Relaxed structures: Gd3BiO7

One point defect at a time was put into Gd3BiO7: O vacancy (site 1 of 4); Gd vacancy (8-fold site). The perfect cell has 44 atoms. Its lattice was held, and the atoms relaxed.

Gd3BiO7 (Cmcm), spin-polarized, relaxed in PBEsol:
{"group": "Cmcm", "cell": {"a": 7.554, "b": 10.722, "c": 7.673}, "sites": [["Bi", "4b", 0, 0.5, 0], ["Gd", "4a", 0, 0, 0], ["Gd", "8g", 0.2344, 0.2647, 0.25], ["O", "4c", 0, 0.1303, 0.75], ["O", "4c", 0, 0.1361, 0.25], ["O", "4c", 0, 0.4172, 0.25], ["O", "16h", 0.208, 0.3739, 0.5295]]}

A neutral O vacancy (site 1 of 4) in Gd3BiO7 (Cmcm), 44-atom cell, spin-polarized, relaxed in PBEsol:
43
Lattice="-7.5542 0 0 3.7771 -5.361 7.6728 3.7771 5.361 7.6728" pbc="T T T"
O -3.774 0.915 1.869
O 0.003 1.345 2.105
O -5.326 -1.368 3.64
O -2.221 -1.368 3.64
Bi -3.774 0.024 3.792
Gd 0.003 0.045 3.879
O -5.353 1.35 4.067
O -2.194 1.35 4.067
Gd -1.789 2.851 5.749
Gd 1.795 2.851 5.749
Gd -1.948 -2.438 5.801
Gd 1.955 -2.438 5.801
O 0.003 -1.49 5.841
O -3.774 -0.917 5.761
O 0.003 1.392 5.789
O -2.17 -3.931 7.386
O 2.177 -3.931 7.386
O -2.235 1.412 7.45
O 2.242 1.412 7.45
Bi 3.781 0.042 7.684
Gd 0.003 0.063 7.67
Gd 3.781 5.219 7.839
O -2.145 -1.238 7.908
O 2.152 -1.238 7.908
O -1.578 4.003 7.885
O 1.585 4.003 7.885
Gd -1.823 -2.907 9.494
Gd 1.83 -2.907 9.494
O 0.003 -1.559 9.49
O 3.781 0.952 9.629
O 0.003 1.341 9.585
Gd -1.976 2.566 9.581
Gd 1.982 2.566 9.581
O 3.781 3.874 9.691
O 2.182 -1.327 11.131
O 5.379 -1.327 11.131
Gd 0.003 -0.266 11.241
Bi 3.781 -0.01 11.508
O 2.16 1.321 11.881
O 5.401 1.321 11.881
O 0.003 -1.289 13.349
O 3.781 -1.134 13.27
Bi 3.781 0.1 15.145

A neutral Gd vacancy (8-fold site) in Gd3BiO7 (Cmcm), 44-atom cell, spin-polarized, relaxed in PBEsol:
{"group": "C2/m", "cell": {"a": 18.72, "b": 7.554, "c": 10.722, "beta": 124.94}, "sites": [["Bi", "2b", 0, 0.5, 0], ["Bi", "2c", 0, 0, 0.5], ["Bi", "4i", 0.2486, 0, 0.7505], ["Gd", "2d", 0, 0.5, 0.5], ["Gd", "4i", 0.25, 0.5, 0.7527], ["Gd", "8j", 0.1232, 0.2622, 0.8922], ["Gd", "8j", 0.1258, 0.2369, 0.3902], ["O", "4i", 0.122, 0.5, 0.7626], ["O", "4i", 0.124, 0, 0.5411], ["O", "4i", 0.1247, 0.5, 0.4989], ["O", "4i", 0.1266, 0.5, 0.0437], ["O", "4i", 0.1453, 0, 0.9924], ["O", "4i", 0.1486, 0, 0.3006], ["O", "8j", 0.0154, 0.2094, 0.6409], ["O", "8j", 0.0175, 0.3118, 0.1547], ["O", "8j", 0.2329, 0.2133, 0.8567], ["O", "8j", 0.2348, 0.2945, 0.3606]]}
